Relaxed point defects in Ta4GaC3 (P63/mmc)

Each is one defect in a periodic cell, named by the atoms that it adds and removes. Nearby atoms may have rearranged, and its site needn't be the most stable one. Unless it was free, the lattice is the bulk crystal's, which may come from another functional.

One interstitial C atom (C43Ga14Ta56), relaxed in r2SCAN with the lattice free:
113
Lattice="6.2812 5.4397 0 1.5703 -8.1595 0 0 0 -23.8452" pbc="T T T"
Ta 1.57 -6.348 -22.515
Ta 3.142 -3.628 -22.538
Ta 6.283 -3.629 -22.515
Ta 1.572 -0.907 -22.515
Ta 4.701 -0.9 -22.524
Ta 3.155 1.817 -22.524
Ta 6.281 1.798 -22.524
C 1.574 -4.538 -21.266
C 4.714 -4.531 -21.266
C 3.137 -1.815 -21.266
C 4.712 0.905 -21.268
C 6.288 -1.817 -21.247
C 1.567 0.902 -21.247
C 6.282 3.631 -21.247
Ta 3.15 -5.428 -20.086
Ta 1.578 -2.735 -20.086
Ta 4.697 -2.72 -20.086
Ta 3.156 -0.001 -20.082
Ta 6.275 0.011 -20.082
Ta 4.705 2.706 -20.082
Ta 0.001 -0.001 -19.969
Ga 1.566 -6.144 -17.889
Ga 6.108 -3.734 -17.889
Ga 3.142 -3.628 -17.889
Ga 1.751 -1.006 -17.889
Ga 4.78 -0.923 -17.889
C 0.001 -0.001 -17.889
Ga 3.094 1.76 -17.889
Ga 6.261 1.879 -17.889
Ta 0.001 -0.001 -15.809
Ta 3.15 -5.428 -15.692
Ta 1.578 -2.735 -15.692
Ta 4.697 -2.72 -15.692
Ta 3.156 -0.001 -15.696
Ta 6.275 0.011 -15.696
Ta 4.705 2.706 -15.696
C 1.574 -4.538 -14.512
C 4.714 -4.531 -14.512
C 3.137 -1.815 -14.512
C 6.288 -1.817 -14.531
C 1.567 0.902 -14.531
C 4.712 0.905 -14.511
C 6.282 3.631 -14.531
Ta 1.57 -6.348 -13.263
Ta 6.283 -3.629 -13.263
Ta 1.572 -0.907 -13.263
Ta 4.701 -0.9 -13.254
Ta 3.155 1.817 -13.254
Ta 6.281 1.798 -13.254
Ta 3.142 -3.628 -13.24
C 3.141 -5.441 -11.92
C 1.571 -2.721 -11.92
C 4.713 -2.721 -11.92
C 0.001 -0.001 -11.922
C 3.14 -0.002 -11.915
C 6.284 -0.002 -11.915
C 4.712 2.72 -11.915
Ta 1.569 -4.534 -10.588
Ta 4.713 -4.537 -10.588
Ta 3.144 -1.813 -10.588
Ta 6.284 -1.814 -10.593
Ta 1.571 0.904 -10.593
Ta 4.712 0.905 -10.59
Ta 6.281 3.626 -10.593
C 1.57 -6.348 -9.323
C 3.142 -3.628 -9.321
C 6.283 -3.629 -9.323
C 1.572 -0.907 -9.323
C 4.713 -0.907 -9.32
C 3.142 1.81 -9.32
C 6.281 1.812 -9.32
Ta 3.141 -5.441 -8.136
Ta 1.571 -2.721 -8.136
Ta 4.713 -2.721 -8.136
Ta 0.001 -0.001 -8.139
Ta 3.139 -0.001 -8.133
Ta 6.283 -0.004 -8.133
Ta 4.714 2.721 -8.133
Ga 1.575 -4.532 -5.966
Ga 4.708 -4.533 -5.966
Ga 3.142 -1.819 -5.966
Ga 6.284 -1.817 -5.966
Ga 1.569 0.905 -5.966
Ga 4.712 0.905 -5.966
Ga 6.283 3.628 -5.966
Ta 3.141 -5.441 -3.796
Ta 1.571 -2.721 -3.796
Ta 4.713 -2.721 -3.796
Ta 0.001 -0.001 -3.794
Ta 3.139 -0.001 -3.8
Ta 6.283 -0.004 -3.8
Ta 4.714 2.721 -3.8
C 1.57 -6.348 -2.61
C 3.142 -3.628 -2.612
C 6.283 -3.629 -2.61
C 1.572 -0.907 -2.61
C 4.713 -0.907 -2.612
C 3.142 1.81 -2.612
C 6.281 1.812 -2.612
Ta 1.569 -4.534 -1.345
Ta 4.713 -4.537 -1.345
Ta 3.144 -1.813 -1.345
Ta 6.284 -1.814 -1.34
Ta 1.571 0.904 -1.34
Ta 4.712 0.905 -1.342
Ta 6.281 3.626 -1.34
C 3.141 -5.441 -0.013
C 1.571 -2.721 -0.013
C 4.713 -2.721 -0.013
C 0.001 -0.001 -0.011
C 3.14 -0.002 -0.018
C 6.284 -0.002 -0.018
C 4.712 2.72 -0.018
